Relaxed structures: I41/amd Mo2N(101) on Fm-3m CdF2(111)

4 cells of Mo2N(101) on 6 of CdF2(111), with [1-3-1] along [10-1]; the film is strained by +1.3% and −3.0% in the plane and +0.9% along its normal. The learned potential PET-MAD placed the film on the substrate, for up to three pairs of terminations. DFT then relaxed up to 6 Å on each side of the interface, with the rest of the substrate held and the rest of the film rigid, and the same atoms of each slab alone.

The interface (36 Cd, 72 F, 64 Mo and 32 N atoms), relaxed in r2SCAN+rVV10:
204
Lattice="-7.6063 0 0 1.9016 -9.8809 0 0 0 46.08" pbc="T T F"
F -5.703 -9.877 6.52
F -1.9 -9.877 6.52
F -3.802 -6.583 6.52
F 0.002 -6.583 6.52
F -5.703 -3.29 6.52
F -1.9 -3.29 6.52
Cd -3.8 -8.781 7.298
Cd 0.004 -8.781 7.298
Cd -5.701 -5.487 7.298
Cd -1.898 -5.487 7.298
Cd -3.799 -2.193 7.298
Cd 0.004 -2.193 7.298
F -5.703 -7.684 8.094
F -1.899 -7.684 8.094
F -3.801 -4.39 8.094
F 0.002 -4.39 8.094
F -5.703 -1.096 8.094
F -1.899 -1.096 8.094
F -3.802 -8.782 9.637
F 0.001 -8.782 9.637
F -5.704 -5.488 9.637
F -1.901 -5.488 9.637
F -3.802 -2.195 9.637
F 0.001 -2.195 9.637
Cd -5.704 -7.685 10.4
Cd -1.901 -7.685 10.4
Cd -3.803 -4.391 10.4
Cd 0.001 -4.391 10.4
Cd -5.704 -1.098 10.4
Cd -1.901 -1.098 10.4
F -3.804 -6.588 11.183
F 0 -6.588 11.183
F -5.705 -3.294 11.183
F -1.902 -3.294 11.183
F -3.804 0 11.183
F 0 0 11.183
F -5.705 -7.685 12.722
F -1.902 -7.685 12.722
F -3.803 -4.391 12.722
F 0 -4.391 12.722
F -5.705 -1.098 12.722
F -1.902 -1.098 12.722
Cd -3.803 -6.587 13.498
Cd 0 -6.587 13.498
Cd -5.705 -3.294 13.498
Cd -1.902 -3.294 13.498
Cd -3.803 0 13.498
Cd 0 0 13.498
F -3.803 -8.783 14.274
F 0 -8.783 14.274
F -5.705 -5.489 14.274
F -1.902 -5.489 14.274
F -3.803 -2.196 14.274
F 0 -2.196 14.274
F -3.803 -6.587 15.827
F 0 -6.587 15.827
F -5.705 -3.294 15.827
F -1.902 -3.294 15.827
F -3.803 0 15.827
F 0 0 15.827
Cd -3.803 -8.783 16.603
Cd 0 -8.783 16.603
Cd -5.705 -5.489 16.603
Cd -1.902 -5.489 16.603
Cd -3.803 -2.196 16.603
Cd 0 -2.196 16.603
F -5.705 -7.685 17.38
F -1.902 -7.685 17.38
F -3.803 -4.391 17.38
F 0 -4.391 17.38
F -5.705 -1.098 17.38
F -1.902 -1.098 17.38
F -0.042 -8.826 18.895
F -3.782 -2.167 18.908
F -0.041 -2.166 18.943
F -3.815 -8.68 19.011
F -5.483 -5.601 19.024
F -2.003 -5.519 19.029
Cd -0.013 -4.369 19.601
Cd -5.735 -7.777 19.668
Cd -3.748 -4.287 19.654
Cd -1.964 -1.049 19.726
Cd -1.877 -7.801 19.752
Cd -5.792 -1.037 19.779
F 0.043 -6.607 20.217
F -5.686 -3.285 20.288
F -3.893 -0.084 20.491
F 1.768 -9.845 20.559
F -1.883 -3.168 20.614
F -2.193 -6.912 21.764
F -5.297 -7.439 21.939
F -3.836 -4.539 21.944
F 0.081 -4.539 21.853
F -6.482 -1.476 22.063
F -0.201 -9.017 22.397
Cd 0.181 -6.809 22.405
Cd -5.72 -3.388 22.521
Cd -1.883 -3.919 22.757
Cd 1.851 -9.833 23.187
F -1.971 -1.848 23.404
F -3.357 -9.415 23.466
Cd -3.687 -6.839 23.538
F -1.088 -5.67 23.844
F -5.667 -5.18 23.775
Cd -1.174 -9.51 24.367
F -4.545 -2.816 24.355
F 0.555 -7.626 24.496
F -0.205 -3.231 24.577
Mo -3.805 -9.27 25.506
Mo -1.469 -1.743 25.474
Mo -4.805 -4.553 25.598
Mo -0.656 -6.436 25.718
Mo 1.321 -9.368 26.154
Mo -3.956 -1.819 26.223
Mo -3.195 -6.823 26.34
Mo 0.345 -4.322 26.439
N 0.213 -7.774 27.123
N -0.819 -2.719 27.19
N -5.066 -0.32 27.209
Mo -1.462 -8.965 27.373
N -4.15 -5.213 27.357
Mo -2.398 -4.096 27.376
Mo -5.835 -6.504 27.492
Mo -6.743 -1.503 27.495
N -3.523 -2.481 28.13
N 1.651 -9.806 28.193
N -2.59 -7.448 28.271
Mo -0.868 -6.292 28.324
N 0.74 -4.932 28.345
Mo -1.844 -1.239 28.261
Mo -4.22 -8.724 28.361
Mo -5.176 -3.691 28.374
Mo 0.635 -8.376 29.287
Mo -3.609 -5.896 29.294
Mo -0.303 -3.396 29.289
Mo -4.53 -1.016 29.251
Mo -1.964 -8.361 30.13
Mo -6.203 -5.863 30.149
Mo -2.893 -3.38 30.135
Mo -7.158 -0.925 30.149
Mo -4.567 -8.191 30.993
Mo -1.239 -5.721 30.993
Mo -5.518 -3.251 30.993
Mo -2.19 -0.781 30.993
N 1.25 -9.252 31.114
N -3.029 -6.782 31.114
N 0.299 -4.311 31.114
N -3.979 -1.841 31.114
N -1.335 -9.163 31.978
N -5.613 -6.693 31.978
N -2.285 -4.223 31.978
N -6.564 -1.753 31.978
Mo 0.203 -7.756 32.098
Mo -4.076 -5.286 32.098
Mo -0.748 -2.816 32.098
Mo -5.027 -0.345 32.098
Mo -2.396 -7.668 32.964
Mo 0.932 -5.198 32.964
Mo -3.347 -2.728 32.964
Mo -0.019 -0.258 32.964
Mo -5.078 -7.472 33.909
Mo -1.75 -5.002 33.909
Mo -6.029 -2.532 33.909
Mo -2.701 -0.062 33.909
Mo -3.394 -9.854 34.776
Mo -0.066 -7.383 34.776
Mo -4.345 -4.913 34.776
Mo -1.017 -2.443 34.776
N -1.865 -8.438 34.91
N -6.143 -5.968 34.91
N -2.816 -3.497 34.91
N -7.094 -1.027 34.91
N -4.464 -8.308 35.741
N -1.137 -5.838 35.741
N -5.415 -3.367 35.741
N -2.087 -0.897 35.741
Mo 1.352 -9.367 35.869
Mo -2.926 -6.897 35.869
Mo 0.401 -4.427 35.869
Mo -3.877 -1.956 35.869
Mo -1.258 -9.259 36.778
Mo -5.537 -6.789 36.778
Mo -2.209 -4.319 36.778
Mo -6.488 -1.849 36.778
Mo -3.908 -9.122 37.668
Mo -0.581 -6.652 37.668
Mo -4.859 -4.182 37.668
Mo -1.531 -1.711 37.668
Mo 0.984 -8.854 38.517
Mo -3.294 -6.384 38.517
Mo 0.034 -3.914 38.517
Mo -4.245 -1.443 38.517
N -4.895 -7.696 38.696
N -1.567 -5.225 38.696
N -5.846 -2.755 38.696
N -2.518 -0.285 38.696
Mo -1.718 -8.654 39.309
Mo -5.996 -6.183 39.309
Mo -2.668 -3.713 39.309
Mo -6.947 -1.243 39.309
N -0.064 -7.412 39.551
N -4.342 -4.941 39.551
N -1.014 -2.471 39.551
N -5.293 -0.001 39.551

The strained slab of I41/amd Mo2N(101) alone (64 Mo and 32 N atoms), relaxed in r2SCAN+rVV10:
96
Lattice="-7.6063 0 0 1.9016 -9.8809 0 0 0 28" pbc="T T F"
Mo -4.414 -8.462 7.009
Mo -1.086 -5.992 7.009
Mo -5.365 -3.521 7.009
Mo -2.037 -1.051 7.009
Mo 0.938 -8.895 7.998
Mo -3.34 -6.424 7.998
Mo -0.013 -3.954 7.998
Mo -4.291 -1.484 7.998
N -3.551 -9.721 8.218
N -0.224 -7.251 8.218
N -4.502 -4.78 8.218
N -1.174 -2.31 8.218
Mo -1.653 -8.825 8.73
Mo -5.932 -6.355 8.73
Mo -2.604 -3.884 8.73
Mo -6.882 -1.414 8.73
N 1.593 -9.785 9.682
N -2.686 -7.315 9.682
N 0.642 -4.844 9.682
N -3.637 -2.374 9.682
Mo -4.364 -8.528 9.759
Mo -1.036 -6.058 9.759
Mo -5.315 -3.588 9.759
Mo -1.987 -1.118 9.759
Mo 0.542 -8.266 10.72
Mo -3.737 -5.796 10.72
Mo -0.409 -3.325 10.72
Mo -4.687 -0.855 10.72
Mo -2.04 -8.235 11.538
Mo -6.319 -5.765 11.538
Mo -2.991 -3.295 11.538
Mo -7.269 -0.825 11.538
Mo -4.681 -8.074 12.412
Mo -1.354 -5.604 12.412
Mo -5.632 -3.133 12.412
Mo -2.304 -0.663 12.412
N 1.135 -9.134 12.533
N -3.143 -6.664 12.533
N 0.185 -4.194 12.533
N -4.094 -1.724 12.533
N -1.449 -9.046 13.397
N -5.728 -6.576 13.397
N -2.4 -4.105 13.397
N -6.679 -1.635 13.397
Mo 0.088 -7.638 13.516
Mo -4.191 -5.168 13.516
Mo -0.863 -2.698 13.516
Mo -5.141 -0.228 13.516
Mo -2.511 -7.551 14.383
Mo 0.817 -5.081 14.383
Mo -3.462 -2.61 14.383
Mo -0.134 -0.14 14.383
Mo -0.914 -9.825 15.328
Mo -5.193 -7.355 15.328
Mo -1.865 -4.884 15.328
Mo -6.144 -2.414 15.328
Mo -3.509 -9.736 16.195
Mo -0.181 -7.266 16.195
Mo -4.459 -4.796 16.195
Mo -1.132 -2.325 16.195
N -1.98 -8.32 16.329
N -6.258 -5.85 16.329
N -2.93 -3.38 16.329
N -7.209 -0.91 16.329
N -4.579 -8.19 17.16
N -1.251 -5.72 17.16
N -5.53 -3.25 17.16
N -2.202 -0.779 17.16
Mo 1.238 -9.249 17.288
Mo -3.041 -6.779 17.288
Mo 0.287 -4.309 17.288
Mo -3.992 -1.839 17.288
Mo -1.373 -9.142 18.197
Mo -5.652 -6.671 18.197
Mo -2.324 -4.201 18.197
Mo -6.602 -1.731 18.197
Mo -4.023 -9.005 19.087
Mo -0.695 -6.534 19.087
Mo -4.974 -4.064 19.087
Mo -1.646 -1.594 19.087
Mo 0.87 -8.736 19.936
Mo -3.409 -6.266 19.936
Mo -0.081 -3.796 19.936
Mo -4.36 -1.326 19.936
N -5.01 -7.578 20.115
N -1.682 -5.108 20.115
N -5.96 -2.638 20.115
N -2.633 -0.167 20.115
Mo -1.832 -8.536 20.728
Mo -6.111 -6.066 20.728
Mo -2.783 -3.596 20.728
Mo -7.062 -1.125 20.728
N -3.506 -9.764 20.97
N -0.178 -7.294 20.97
N -4.457 -4.824 20.97
N -1.129 -2.354 20.97

The interface (36 Cd, 72 F, 64 Mo and 32 N atoms), relaxed in r2SCAN+rVV10:
204
Lattice="-7.6063 0 0 1.9016 -9.8809 0 0 0 48" pbc="T T F"
F -5.703 -9.877 7.448
F -1.9 -9.877 7.448
F -3.802 -6.583 7.448
F 0.002 -6.583 7.448
F -5.703 -3.29 7.448
F -1.9 -3.29 7.448
Cd -3.8 -8.781 8.227
Cd 0.004 -8.781 8.227
Cd -5.701 -5.487 8.227
Cd -1.898 -5.487 8.227
Cd -3.799 -2.193 8.227
Cd 0.004 -2.193 8.227
F -5.703 -7.684 9.022
F -1.899 -7.684 9.022
F -3.801 -4.39 9.022
F 0.002 -4.39 9.022
F -5.703 -1.096 9.022
F -1.899 -1.096 9.022
F -3.802 -8.782 10.566
F 0.001 -8.782 10.566
F -5.704 -5.488 10.566
F -1.901 -5.488 10.566
F -3.802 -2.195 10.566
F 0.001 -2.195 10.566
Cd -5.704 -7.685 11.329
Cd -1.901 -7.685 11.329
Cd -3.803 -4.391 11.329
Cd 0.001 -4.391 11.329
Cd -5.704 -1.098 11.329
Cd -1.901 -1.098 11.329
F -3.804 -6.588 12.111
F 0 -6.588 12.111
F -5.705 -3.294 12.111
F -1.902 -3.294 12.111
F -3.804 0 12.111
F 0 0 12.111
F -5.705 -7.685 13.65
F -1.902 -7.685 13.65
F -3.803 -4.391 13.65
F 0 -4.391 13.65
F -5.705 -1.098 13.65
F -1.902 -1.098 13.65
Cd -3.803 -6.587 14.426
Cd 0 -6.587 14.426
Cd -5.705 -3.294 14.426
Cd -1.902 -3.294 14.426
Cd -3.803 0 14.426
Cd 0 0 14.426
F -3.803 -8.783 15.203
F 0 -8.783 15.203
F -5.705 -5.489 15.203
F -1.902 -5.489 15.203
F -3.803 -2.196 15.203
F 0 -2.196 15.203
F -3.803 -6.587 16.755
F 0 -6.587 16.755
F -5.705 -3.294 16.755
F -1.902 -3.294 16.755
F -3.803 0 16.755
F 0 0 16.755
Cd -3.803 -8.783 17.532
Cd 0 -8.783 17.532
Cd -5.705 -5.489 17.532
Cd -1.902 -5.489 17.532
Cd -3.803 -2.196 17.532
Cd 0 -2.196 17.532
F -5.705 -7.685 18.308
F -1.902 -7.685 18.308
F -3.803 -4.391 18.308
F 0 -4.391 18.308
F -5.705 -1.098 18.308
F -1.902 -1.098 18.308
F -3.831 -8.801 19.816
F 0 -8.637 19.921
F -5.762 -5.518 19.885
F -0.079 -2.225 19.937
F -1.815 -5.456 20.002
F -3.654 -2.321 19.983
Cd -1.975 -7.694 20.549
Cd -5.67 -7.675 20.579
Cd -5.699 -1.197 20.565
Cd -1.894 -1.021 20.616
Cd -3.805 -4.437 20.698
Cd 0.06 -4.383 20.695
F -3.861 -0.02 21.228
F -5.679 -9.825 21.319
F -3.779 -6.606 21.386
F -5.707 -3.384 21.507
F -1.324 -3.735 22.27
F -6.365 -6.442 22.471
F -1.143 -7.673 22.628
F -5.674 -1.246 22.843
F -1.936 -0.929 22.898
F -3.824 -4.416 23.065
F -3.95 -8.648 23.324
Cd -1.937 -9.58 23.455
Cd 0.043 -0.279 23.514
Cd -4.403 -6.558 23.565
Cd -5.254 -3.051 23.989
Cd -0.113 -6.595 24.27
F 0.492 -4.137 24.437
Cd -1.878 -3.644 24.457
F -2.52 -6.252 24.591
F 1.279 -8.438 24.723
F -3.804 -1.436 24.711
F -1.316 -8.53 25.443
F -6.545 -1.077 25.432
F -5.484 -5.98 25.457
N -0.609 -5.815 26.376
N -4.988 -3.22 26.384
N -4.037 -8.137 26.469
N -1.639 -0.736 26.461
Mo -5.678 -9.384 26.622
Mo -2.333 -6.989 26.61
Mo -6.605 -4.508 26.603
Mo -3.175 -2.127 26.59
Mo -1.672 -4.279 27.405
Mo -6.013 -1.758 27.44
Mo -0.806 -9.172 27.462
Mo -5.035 -6.657 27.482
Mo -4.375 -4.055 28.239
Mo -1.015 -1.591 28.238
Mo -3.437 -8.985 28.273
Mo -0.125 -6.505 28.303
Mo 1.52 -8.84 29.075
Mo -2.756 -6.36 29.086
Mo 0.568 -3.89 29.072
Mo -3.708 -1.433 29.066
N -4.5 -7.486 29.314
N -1.187 -4.994 29.307
N -5.444 -2.563 29.284
N -2.107 -0.107 29.286
N -2.841 -9.814 30.184
N 0.492 -7.342 30.183
N -3.799 -4.852 30.173
N -0.471 -2.397 30.182
Mo -1.273 -8.44 30.292
Mo -5.562 -5.95 30.3
Mo -2.24 -3.478 30.318
Mo -6.508 -1.029 30.3
Mo -3.918 -8.287 31.176
Mo -0.583 -5.816 31.171
Mo -4.871 -3.333 31.18
Mo -1.535 -0.867 31.179
Mo 0.986 -8.062 32.084
Mo -3.292 -5.592 32.084
Mo 0.036 -3.121 32.084
Mo -4.243 -0.651 32.084
Mo -1.608 -7.973 32.95
Mo -5.886 -5.503 32.95
Mo -2.559 -3.033 32.95
Mo -6.837 -0.562 32.95
N -3.397 -9.034 33.071
N -0.07 -6.563 33.071
N -4.348 -4.093 33.071
N -1.02 -1.623 33.071
N 1.624 -8.945 33.935
N -2.654 -6.475 33.935
N 0.674 -4.005 33.935
N -3.605 -1.534 33.935
Mo -4.445 -7.538 34.055
Mo -1.117 -5.067 34.055
Mo -5.396 -2.597 34.055
Mo -2.068 -0.127 34.055
Mo 0.563 -7.45 34.922
Mo -3.716 -4.98 34.922
Mo -0.388 -2.51 34.922
Mo -4.667 -0.039 34.922
Mo -5.54 -9.579 35.88
Mo -2.212 -7.108 35.88
Mo -6.49 -4.638 35.88
Mo -3.163 -2.168 35.88
Mo -0.552 -9.462 36.679
Mo -4.83 -6.992 36.679
Mo -1.503 -4.522 36.679
Mo -5.781 -2.051 36.679
N 0.996 -8.069 36.861
N -3.283 -5.599 36.861
N 0.045 -3.128 36.861
N -4.234 -0.658 36.861
N -1.593 -7.962 37.737
N -5.871 -5.492 37.737
N -2.543 -3.021 37.737
N -6.822 -0.551 37.737
Mo -3.361 -9.048 37.916
Mo -0.034 -6.578 37.916
Mo -4.312 -4.108 37.916
Mo -0.985 -1.638 37.916
Mo 1.583 -8.885 38.738
Mo -2.695 -6.414 38.738
Mo 0.632 -3.944 38.738
Mo -3.646 -1.474 38.738
Mo -1.01 -8.808 39.548
Mo -5.289 -6.338 39.548
Mo -1.961 -3.868 39.548
Mo -6.24 -1.397 39.548
Mo -3.821 -8.41 40.365
Mo -0.493 -5.94 40.365
Mo -4.772 -3.47 40.365
Mo -1.444 -1 40.365
N -5.322 -9.857 40.576
N -1.994 -7.387 40.576
N -6.273 -4.917 40.576
N -2.945 -2.446 40.576

The strained slab of I41/amd Mo2N(101) alone (64 Mo and 32 N atoms), relaxed in r2SCAN+rVV10:
96
Lattice="-7.6063 0 0 1.9016 -9.8809 0 0 0 28" pbc="T T F"
N -4.13 -8.011 6.922
N -0.802 -5.54 6.922
N -5.081 -3.07 6.922
N -1.753 -0.6 6.922
Mo -5.686 -9.39 7.121
Mo -2.358 -6.92 7.121
Mo -6.637 -4.45 7.121
Mo -3.309 -1.98 7.121
Mo -0.852 -9.052 7.982
Mo -5.13 -6.581 7.982
Mo -1.803 -4.112 7.982
Mo -6.081 -1.641 7.982
Mo -3.434 -8.982 8.703
Mo -0.106 -6.511 8.703
Mo -4.385 -4.042 8.703
Mo -1.057 -1.571 8.703
Mo 1.505 -8.826 9.532
Mo -2.773 -6.356 9.532
Mo 0.555 -3.885 9.532
Mo -3.724 -1.415 9.532
N -4.515 -7.482 9.761
N -1.187 -5.012 9.761
N -5.466 -2.542 9.761
N -2.138 -0.072 9.761
N -2.859 -9.791 10.641
N 0.468 -7.32 10.641
N -3.81 -4.85 10.641
N -0.482 -2.38 10.641
Mo -1.295 -8.419 10.796
Mo -5.574 -5.948 10.796
Mo -2.246 -3.478 10.796
Mo -6.525 -1.008 10.796
Mo -3.922 -8.273 11.66
Mo -0.595 -5.802 11.66
Mo -4.873 -3.333 11.66
Mo -1.545 -0.862 11.66
Mo 0.94 -8.002 12.579
Mo -3.338 -5.532 12.579
Mo -0.01 -3.062 12.579
Mo -4.289 -0.592 12.579
Mo -1.654 -7.914 13.446
Mo -5.932 -5.444 13.446
Mo -2.605 -2.973 13.446
Mo -6.883 -0.503 13.446
N -3.443 -8.974 13.567
N -0.116 -6.504 13.567
N -4.394 -4.034 13.567
N -1.067 -1.563 13.567
N 1.578 -8.886 14.431
N -2.7 -6.415 14.431
N 0.627 -3.945 14.431
N -3.651 -1.475 14.431
Mo -4.491 -7.478 14.55
Mo -1.163 -5.008 14.55
Mo -5.442 -2.538 14.55
Mo -2.114 -0.068 14.55
Mo -2.811 -9.861 15.417
Mo 0.517 -7.391 15.417
Mo -3.762 -4.921 15.417
Mo -0.434 -2.45 15.417
Mo -5.586 -9.519 16.376
Mo -2.258 -7.049 16.376
Mo -6.536 -4.579 16.376
Mo -3.209 -2.109 16.376
Mo -0.598 -9.403 17.175
Mo -4.877 -6.933 17.175
Mo -1.549 -4.463 17.175
Mo -5.827 -1.992 17.175
N 0.95 -8.01 17.356
N -3.329 -5.539 17.356
N -0.001 -3.069 17.356
N -4.28 -0.599 17.356
N -1.639 -7.902 18.233
N -5.917 -5.432 18.233
N -2.59 -2.962 18.233
N -6.868 -0.492 18.233
Mo -3.408 -8.989 18.411
Mo -0.08 -6.519 18.411
Mo -4.358 -4.049 18.411
Mo -1.031 -1.578 18.411
Mo 1.537 -8.825 19.234
Mo -2.741 -6.355 19.234
Mo 0.586 -3.885 19.234
Mo -3.692 -1.415 19.234
Mo -1.057 -8.749 20.044
Mo -5.335 -6.279 20.044
Mo -2.007 -3.808 20.044
Mo -6.286 -1.338 20.044
Mo -3.867 -8.351 20.86
Mo -0.539 -5.881 20.86
Mo -4.818 -3.41 20.86
Mo -1.49 -0.94 20.86
N -5.368 -9.798 21.072
N -2.04 -7.327 21.072
N -6.319 -4.857 21.072
N -2.991 -2.387 21.072

The interface (36 Cd, 72 F, 64 Mo and 32 N atoms), relaxed in r2SCAN+rVV10:
204
Lattice="-7.6063 0 0 1.9016 -9.8809 0 0 0 46.08" pbc="T T F"
F -5.703 -9.877 6.572
F -1.9 -9.877 6.572
F -3.802 -6.583 6.572
F 0.002 -6.583 6.572
F -5.703 -3.29 6.572
F -1.9 -3.29 6.572
Cd -3.8 -8.781 7.351
Cd 0.004 -8.781 7.351
Cd -5.701 -5.487 7.351
Cd -1.898 -5.487 7.351
Cd -3.799 -2.193 7.351
Cd 0.004 -2.193 7.351
F -5.703 -7.684 8.146
F -1.899 -7.684 8.146
F -3.801 -4.39 8.146
F 0.002 -4.39 8.146
F -5.703 -1.096 8.146
F -1.899 -1.096 8.146
F -3.802 -8.782 9.69
F 0.001 -8.782 9.69
F -5.704 -5.488 9.69
F -1.901 -5.488 9.69
F -3.802 -2.195 9.69
F 0.001 -2.195 9.69
Cd -5.704 -7.685 10.452
Cd -1.901 -7.685 10.452
Cd -3.803 -4.391 10.452
Cd 0.001 -4.391 10.452
Cd -5.704 -1.098 10.452
Cd -1.901 -1.098 10.452
F -3.804 -6.588 11.235
F 0 -6.588 11.235
F -5.705 -3.294 11.235
F -1.902 -3.294 11.235
F -3.804 0 11.235
F 0 0 11.235
F -5.705 -7.685 12.774
F -1.902 -7.685 12.774
F -3.803 -4.391 12.774
F 0 -4.391 12.774
F -5.705 -1.098 12.774
F -1.902 -1.098 12.774
Cd -3.803 -6.587 13.55
Cd 0 -6.587 13.55
Cd -5.705 -3.294 13.55
Cd -1.902 -3.294 13.55
Cd -3.803 0 13.55
Cd 0 0 13.55
F -3.803 -8.783 14.327
F 0 -8.783 14.327
F -5.705 -5.489 14.327
F -1.902 -5.489 14.327
F -3.803 -2.196 14.327
F 0 -2.196 14.327
F -3.803 -6.587 15.879
F 0 -6.587 15.879
F -5.705 -3.294 15.879
F -1.902 -3.294 15.879
F -3.803 0 15.879
F 0 0 15.879
Cd -3.803 -8.783 16.656
Cd 0 -8.783 16.656
Cd -5.705 -5.489 16.656
Cd -1.902 -5.489 16.656
Cd -3.803 -2.196 16.656
Cd 0 -2.196 16.656
F -5.705 -7.685 17.432
F -1.902 -7.685 17.432
F -3.803 -4.391 17.432
F 0 -4.391 17.432
F -5.705 -1.098 17.432
F -1.902 -1.098 17.432
F -3.763 -2.156 18.924
F -0.011 -2.183 18.941
F -0.016 -8.767 18.99
F -3.82 -8.617 19.056
F -5.538 -5.59 19.115
F -2.001 -5.56 19.084
Cd -3.745 -4.272 19.713
Cd -5.692 -1.052 19.682
Cd -1.907 -1.103 19.734
Cd -5.771 -7.71 19.772
Cd -1.865 -7.71 19.819
Cd 0.009 -4.372 19.753
F -5.677 -3.235 20.327
F -3.792 -0.052 20.475
F -0.011 -0.017 20.456
F -0.006 -6.556 20.562
F -1.828 -3.223 20.55
F -2.947 -8.02 21.788
F -3.816 -4.323 21.909
F 0.243 -4.119 22.044
F -5.732 -1.173 22.002
F -5.736 -7.691 22.101
F -2.043 -0.871 22.174
F -1.73 -5.69 22.535
Cd 1.798 -9.857 22.676
Cd -5.504 -3.23 22.715
Cd -2.039 -9.819 22.881
Cd 0.389 -6.228 22.88
Cd -1.927 -3.367 22.911
F -0.809 -7.977 23.623
Cd -3.168 -6.874 23.694
F -5.422 -5.131 23.836
F -4.121 -9.627 23.978
F -4.558 -2.226 24.517
F 0.716 -9.774 24.671
F -0.271 -4.883 24.712
N 1.325 -7.093 25.539
N 0.371 -2.123 25.535
N -2.017 -9.5 25.6
N -2.988 -4.565 25.584
Mo -4.672 -5.829 25.738
Mo -1.311 -3.322 25.699
Mo -0.328 -8.279 25.753
Mo -5.628 -0.848 25.765
N -2.392 -1.822 26.497
N -4.777 -9.205 26.611
Mo -3.082 -7.997 26.618
N -1.444 -6.754 26.563
Mo 0.296 -5.61 26.63
N -5.752 -4.262 26.607
Mo -4.034 -3.105 26.605
Mo -0.639 -0.66 26.608
Mo -3.4 -0.332 27.439
Mo -5.824 -7.685 27.479
Mo -2.485 -5.226 27.458
Mo -6.784 -2.734 27.488
Mo -5.053 -5.215 28.347
Mo -0.801 -7.675 28.372
Mo -1.774 -2.709 28.36
Mo -5.999 -0.272 28.357
N -5.2 -8.643 29.33
Mo -3.409 -7.565 29.27
Mo -0.06 -5.13 29.31
N -6.151 -3.705 29.325
Mo -4.363 -2.636 29.275
Mo -1.009 -0.191 29.32
N -1.869 -6.154 29.354
N -2.824 -1.215 29.372
N -1.121 -3.586 30.245
Mo -1.978 -9.564 30.307
N -0.168 -8.534 30.262
Mo 1.362 -7.114 30.32
N -4.441 -6.059 30.273
Mo -2.926 -4.624 30.295
Mo 0.415 -2.18 30.32
N -5.387 -1.121 30.275
Mo -4.601 -9.45 31.211
Mo -1.274 -6.979 31.211
Mo -5.552 -4.509 31.211
Mo -2.224 -2.039 31.211
Mo 0.323 -9.253 32.156
Mo -3.956 -6.783 32.156
Mo -0.628 -4.313 32.156
Mo -4.907 -1.843 32.156
Mo -2.271 -9.165 33.023
Mo 1.057 -6.694 33.023
Mo -3.222 -4.224 33.023
Mo 0.106 -1.754 33.023
N -0.733 -7.755 33.144
N -5.012 -5.285 33.144
N -1.684 -2.814 33.144
N -5.962 -0.344 33.144
N -3.318 -7.666 34.007
N 0.01 -5.196 34.007
N -4.269 -2.726 34.007
N -0.941 -0.256 34.007
Mo -5.108 -8.729 34.127
Mo -1.78 -6.259 34.127
Mo -6.059 -3.789 34.127
Mo -2.731 -1.319 34.127
Mo -0.144 -8.554 35.025
Mo -4.423 -6.084 35.025
Mo -1.095 -3.614 35.025
Mo -5.373 -1.143 35.025
Mo -2.737 -8.507 35.819
Mo 0.59 -6.037 35.819
Mo -3.688 -3.567 35.819
Mo -0.36 -1.096 35.819
N 0.495 -9.483 36.824
Mo -5.46 -8.228 36.767
N -3.783 -7.013 36.824
Mo -2.133 -5.758 36.767
N -0.456 -4.543 36.824
Mo -6.411 -3.288 36.767
N -4.734 -2.072 36.824
Mo -3.083 -0.817 36.767
Mo -0.55 -7.944 37.82
Mo -4.829 -5.474 37.82
Mo -1.501 -3.004 37.82
Mo -5.779 -0.534 37.82
N -1.998 -9.483 38.318
N 1.33 -7.013 38.318
N -2.949 -4.543 38.318
N 0.379 -2.073 38.318
Mo -3.161 -7.862 38.503
Mo 0.167 -5.392 38.503
Mo -4.112 -2.922 38.503
Mo -0.784 -0.452 38.503
Mo -5.422 -8.291 39.51
Mo -2.095 -5.821 39.51
Mo -6.373 -3.35 39.51
Mo -3.045 -0.88 39.51
